Relaxed point defects in LaIrCu (Imma)

Each is one defect in a periodic cell, named by the atoms that it adds and removes. Nearby atoms may have rearranged, and its site needn't be the most stable one. Unless it was free, the lattice is the bulk crystal's, which may come from another functional.

One interstitial N atom (Cu16Ir16La16N), relaxed in r2SCAN with the lattice free:
49
Lattice="10.1207 0 0 -5.0604 -5.7106 -7.7339 5.0604 5.7106 -7.7339" pbc="T T T"
Cu 1.261 1.38 -13.526
Cu 8.849 1.38 -13.526
La -0.005 -1.429 -12.594
La 5.055 -1.429 -12.565
Ir -2.518 -2.846 -11.609
Ir 2.507 -2.846 -11.609
Ir 2.507 -0.012 -11.609
Ir 7.602 -0.012 -11.609
La 5.055 1.483 -10.717
La 10.115 1.334 -10.617
Cu 1.272 -1.429 -9.653
Cu 3.797 -1.429 -9.707
Cu 6.313 -1.429 -9.707
Cu 8.838 -1.429 -9.653
Cu 8.813 4.281 -9.583
Cu 11.417 4.281 -9.583
La -2.521 -4.286 -8.744
La 2.51 -4.286 -8.744
La 2.51 1.427 -8.744
La 7.6 1.427 -8.744
Ir 5.055 -3.089 -7.87
Ir 5.055 0.23 -7.87
Ir 5.055 2.898 -7.764
Ir 5.055 5.665 -7.764
Ir -0.005 -5.708 -7.731
Ir -0.005 -2.848 -7.748
Ir -0.005 -0.011 -7.748
Ir 10.115 2.85 -7.731
N 5.055 -1.429 -6.763
La 7.582 4.281 -6.752
La 12.648 4.281 -6.752
La 2.596 -1.429 -6.72
La 7.514 -1.429 -6.72
Cu -1.28 -4.297 -5.837
Cu 1.269 -4.297 -5.837
Cu 8.84 1.438 -5.837
Cu 11.39 1.438 -5.837
Cu 3.789 1.472 -5.792
Cu 6.321 1.472 -5.792
La -0.005 -1.429 -4.935
La 5.055 -1.429 -4.485
Ir -2.509 -2.863 -3.885
Ir 2.498 -2.863 -3.885
Ir 2.498 0.004 -3.885
Ir 7.611 0.004 -3.885
La 10.115 1.369 -2.983
La 5.055 1.518 -2.883
Cu -1.265 -1.429 -1.965
Cu 1.254 -1.429 -1.965

One interstitial He atom (Cu16HeIr16La16), relaxed in r2SCAN with the lattice free:
49
Lattice="-10.101 -0.0001 0.0002 -5.0499 5.6735 7.7221 -5.0506 5.6932 -7.7353" pbc="T T T"
Cu -8.833 7.11 -5.795
Cu -6.359 7.11 -5.796
Cu -14.021 7.013 -5.649
Cu -11.272 7.014 -5.649
La -10.105 4.273 -4.831
La -5.085 4.273 -4.831
Ir -12.646 2.877 -3.866
Ir -7.596 5.677 -3.856
Ir -7.596 8.534 -3.853
Ir -12.646 5.678 -3.817
Ir -12.646 8.54 -3.846
La -15.183 7.1 -2.864
La -10.111 7.1 -2.864
Cu -11.373 4.277 -1.923
Cu -8.857 4.254 -1.912
Cu -6.334 4.254 -1.912
Cu -3.819 4.277 -1.923
La -7.597 1.353 -1.178
La -2.546 1.432 -0.98
La -12.647 7.123 -0.966
La -7.596 7.173 -1.003
Ir -10.094 0.032 -0.013
Ir -5.099 0.032 -0.013
Ir -10.195 2.833 -0.009
Ir -4.996 2.833 -0.009
Ir -10.104 5.703 0.007
Ir -5.086 5.703 0.006
Ir -15.159 8.545 0.006
Ir -10.133 8.545 0.006
He -7.596 2.268 0.821
La -12.645 4.256 0.963
La -7.594 4.465 0.964
La -12.645 9.95 0.963
La -17.696 9.992 0.967
Cu -13.909 7.101 1.928
Cu -11.383 7.101 1.928
Cu -16.43 7.158 1.926
Cu -8.861 7.158 1.926
La -10.108 4.226 2.877
La -5.081 4.226 2.876
Ir -12.645 5.644 3.813
Ir -7.595 5.676 3.842
Ir -12.646 8.522 3.847
La -15.215 7.097 4.789
La -10.078 7.097 4.789
Cu -11.371 4.258 5.789
Cu -8.861 4.266 5.801
Cu -6.33 4.266 5.801
Cu -3.82 4.258 5.79
